Relaxed structures: P-3m1 ZrTe2(0001) on I41/amd BaCu2O2(100)

9 cells of ZrTe2(0001) on 2 of BaCu2O2(100), with [2-1-10] along [010]; the film is strained by −3.2% and −4.9% in the plane and +3.3% along its normal. The learned potential PET-MAD placed the film on the substrate, for up to three pairs of terminations. DFT then relaxed up to 6 Å on each side of the interface, with the rest of the substrate held and the rest of the film rigid, and the same atoms of each slab alone.

The interface (28 Ba, 56 Cu, 56 O, 36 Te and 18 Zr atoms), relaxed in r2SCAN+rVV10:
194
Lattice="-11.3854 0 0 -5.6927 -10.027 0 0 0 44.8" pbc="T T F"
Cu -11.384 -9.51 6.694
Cu -5.691 -9.51 6.694
Ba -14.232 -7.664 7.062
O -11.387 -7.662 7.075
Ba -8.539 -7.664 7.062
O -5.694 -7.662 7.075
Ba -11.382 -4.999 7.077
Ba -5.689 -4.999 7.077
Cu -9.961 -1.372 7.092
Cu -7.122 -1.372 7.095
Cu -4.268 -1.372 7.092
Cu -1.429 -1.372 7.095
O -14.236 -5.194 7.236
O -8.544 -5.194 7.236
O -11.388 -2.486 7.235
O -5.695 -2.486 7.235
O -8.541 -0.259 7.272
O -2.849 -0.259 7.272
Cu -8.539 -4.015 8.595
Cu -2.847 -4.015 8.595
Cu -11.386 -8.424 8.813
Cu -5.693 -8.424 8.813
O -14.233 -7.482 9.916
O -8.54 -7.482 9.916
Cu -12.804 -6.328 9.912
Cu -9.972 -6.329 9.913
Cu -7.112 -6.328 9.912
Cu -4.279 -6.329 9.913
O -11.387 -5.158 9.926
O -5.695 -5.158 9.926
O -8.538 -2.727 9.919
O -2.846 -2.727 9.919
O -11.388 -9.876 9.994
O -5.695 -9.876 9.994
Ba -11.386 -2.538 9.962
Ba -5.693 -2.538 9.962
Ba -8.539 -0.067 9.974
Ba -2.846 -0.067 9.974
Cu -11.385 -8.774 11.416
Cu -5.693 -8.774 11.416
Cu -8.539 -3.76 11.416
Cu -2.846 -3.76 11.416
O -11.385 -7.624 12.84
O -5.693 -7.624 12.84
Ba -14.232 -7.52 12.84
Ba -8.539 -7.52 12.84
Ba -11.385 -5.013 12.84
Ba -5.693 -5.013 12.84
O -8.539 -4.91 12.84
O -2.846 -4.91 12.84
O -11.385 -2.403 12.84
O -5.693 -2.403 12.84
Cu -9.962 -1.253 12.84
Cu -7.116 -1.253 12.84
Cu -4.269 -1.253 12.84
Cu -1.423 -1.253 12.84
O -8.539 -0.104 12.84
O -2.846 -0.104 12.84
Cu -11.385 -8.774 14.263
Cu -5.693 -8.774 14.263
Cu -8.539 -3.76 14.263
Cu -2.846 -3.76 14.263
O -11.385 -9.923 15.686
O -5.693 -9.923 15.686
O -14.232 -7.417 15.686
O -8.539 -7.417 15.686
Cu -12.809 -6.267 15.686
Cu -9.962 -6.267 15.686
Cu -7.116 -6.267 15.686
Cu -4.269 -6.267 15.686
O -11.385 -5.117 15.686
O -5.693 -5.117 15.686
O -8.539 -2.61 15.686
O -2.846 -2.61 15.686
Ba -11.385 -2.507 15.686
Ba -5.693 -2.507 15.686
Ba -8.539 0 15.686
Ba -2.846 0 15.686
Cu -11.385 -8.774 17.109
Cu -5.693 -8.774 17.109
Cu -8.539 -3.76 17.109
Cu -2.846 -3.76 17.109
O -11.385 -7.624 18.532
O -5.693 -7.624 18.532
Ba -14.232 -7.52 18.532
Ba -8.539 -7.52 18.532
Ba -11.385 -5.013 18.532
Ba -5.693 -5.013 18.532
O -8.539 -4.91 18.532
O -2.846 -4.91 18.532
O -11.385 -2.403 18.532
O -5.693 -2.403 18.532
Cu -9.962 -1.253 18.532
Cu -7.116 -1.253 18.532
Cu -4.269 -1.253 18.532
Cu -1.423 -1.253 18.532
O -8.539 -0.104 18.532
O -2.846 -0.104 18.532
Cu -5.692 -8.771 19.927
Cu -2.839 -3.767 19.948
Cu -11.385 -8.707 20.003
Cu -8.539 -3.776 19.953
O -5.694 -9.861 21.364
O -11.386 -9.839 21.43
O -14.229 -7.422 21.398
O -8.537 -7.413 21.4
Cu -12.829 -6.246 21.433
Cu -9.934 -6.229 21.442
O -11.389 -5.119 21.42
O -8.533 -2.658 21.382
O -2.826 -2.653 21.379
Ba -11.384 -2.485 21.374
Ba -5.692 -2.503 21.387
Ba -8.525 -0.011 21.378
Ba -2.86 -0.004 21.378
Cu -7.111 -6.269 21.472
Cu -4.271 -6.277 21.471
O -5.689 -5.122 21.453
Cu -5.691 -8.502 22.606
Cu -8.559 -3.981 22.662
Cu -2.857 -3.976 22.658
Cu -11.383 -8.801 22.938
O -14.276 -5.153 23.994
O -8.625 -5.153 23.997
O -5.7 -2.341 24.047
O -11.399 -2.401 24.095
O -8.585 -0.18 24.064
O -2.82 -0.173 24.058
O -5.689 -7.578 24.188
Cu -7.131 -1.25 24.195
Cu -4.276 -1.24 24.199
Ba -14.206 -7.619 24.321
Ba -8.554 -7.608 24.328
Ba -11.392 -4.915 24.27
Cu -10.006 -1.265 24.263
Cu -1.399 -1.255 24.265
O -11.383 -7.715 24.404
Ba -5.66 -4.898 24.386
Cu -5.692 -9.337 24.912
Cu -11.375 -8.457 26.145
Te -13.311 -9.624 27.378
Te -9.417 -9.619 27.377
Te -5.669 -9.587 27.421
Te -9.456 -2.904 27.405
Te -5.661 -2.875 27.444
Te -1.871 -2.904 27.405
Te -11.354 -6.18 27.51
Te -7.558 -6.2 27.476
Te -3.773 -6.201 27.475
Zr -11.366 -8.481 29.248
Zr -15.16 -8.458 29.288
Zr -7.565 -8.457 29.287
Zr -13.284 -5.075 29.341
Zr -9.45 -5.072 29.348
Zr -5.671 -5.091 29.329
Zr -11.363 -1.788 29.257
Zr -7.57 -1.779 29.277
Zr -3.772 -1.779 29.276
Te -13.257 -7.349 31.107
Te -9.494 -7.35 31.107
Te -5.684 -7.337 31.121
Te -9.481 -0.651 31.103
Te -5.681 -0.65 31.103
Te -1.881 -0.65 31.099
Te -11.374 -3.974 31.152
Te -7.572 -3.972 31.16
Te -3.789 -3.973 31.159
Te -13.291 -9.563 34.32
Te -9.496 -9.563 34.32
Te -5.701 -9.563 34.32
Te -11.394 -6.221 34.32
Te -7.599 -6.221 34.32
Te -3.803 -6.221 34.32
Te -9.496 -2.879 34.32
Te -5.701 -2.879 34.32
Te -1.906 -2.879 34.32
Zr -15.191 -8.437 36.168
Zr -11.396 -8.437 36.168
Zr -7.601 -8.437 36.168
Zr -13.293 -5.095 36.168
Zr -9.498 -5.095 36.168
Zr -5.703 -5.095 36.168
Zr -11.396 -1.752 36.168
Zr -7.601 -1.752 36.168
Zr -3.806 -1.752 36.168
Te -13.29 -7.318 38.018
Te -9.495 -7.318 38.018
Te -5.699 -7.318 38.018
Te -11.392 -3.976 38.018
Te -7.597 -3.976 38.018
Te -3.802 -3.976 38.018
Te -9.495 -0.633 38.018
Te -5.699 -0.633 38.018
Te -1.904 -0.633 38.018

The strained slab of P-3m1 ZrTe2(0001) alone (36 Te and 18 Zr atoms), relaxed in r2SCAN+rVV10:
54
Lattice="-11.3854 0 0 -5.6927 -10.027 0 0 0 24" pbc="T T F"
Te -13.26 -9.579 6.666
Te -9.465 -9.579 6.666
Te -5.669 -9.579 6.667
Te -11.363 -6.237 6.667
Te -7.567 -6.236 6.667
Te -3.772 -6.236 6.667
Te -9.465 -2.895 6.667
Te -5.67 -2.895 6.666
Te -1.874 -2.894 6.667
Zr -15.154 -8.459 8.519
Zr -11.36 -8.456 8.518
Zr -7.565 -8.459 8.519
Zr -13.261 -5.116 8.52
Zr -9.465 -5.116 8.521
Zr -5.67 -5.118 8.52
Zr -11.363 -1.774 8.52
Zr -7.568 -1.775 8.52
Zr -3.775 -1.773 8.519
Te -13.256 -7.331 10.369
Te -9.461 -7.333 10.369
Te -5.667 -7.332 10.369
Te -11.36 -3.989 10.369
Te -7.564 -3.99 10.369
Te -3.769 -3.99 10.368
Te -9.461 -0.647 10.368
Te -5.667 -0.648 10.367
Te -1.871 -0.647 10.369
Te -13.249 -9.546 13.636
Te -9.454 -9.546 13.636
Te -5.659 -9.546 13.636
Te -11.351 -6.203 13.636
Te -7.556 -6.203 13.636
Te -3.761 -6.203 13.636
Te -9.454 -2.861 13.636
Te -5.659 -2.861 13.636
Te -1.864 -2.861 13.636
Zr -15.148 -8.419 15.484
Zr -11.353 -8.419 15.484
Zr -7.558 -8.419 15.484
Zr -13.251 -5.077 15.484
Zr -9.456 -5.077 15.484
Zr -5.661 -5.077 15.484
Zr -11.353 -1.735 15.484
Zr -7.558 -1.735 15.484
Zr -3.763 -1.735 15.484
Te -13.247 -7.3 17.334
Te -9.452 -7.3 17.334
Te -5.657 -7.3 17.334
Te -11.35 -3.958 17.334
Te -7.555 -3.958 17.334
Te -3.759 -3.958 17.334
Te -9.452 -0.616 17.334
Te -5.657 -0.616 17.334
Te -1.862 -0.616 17.334
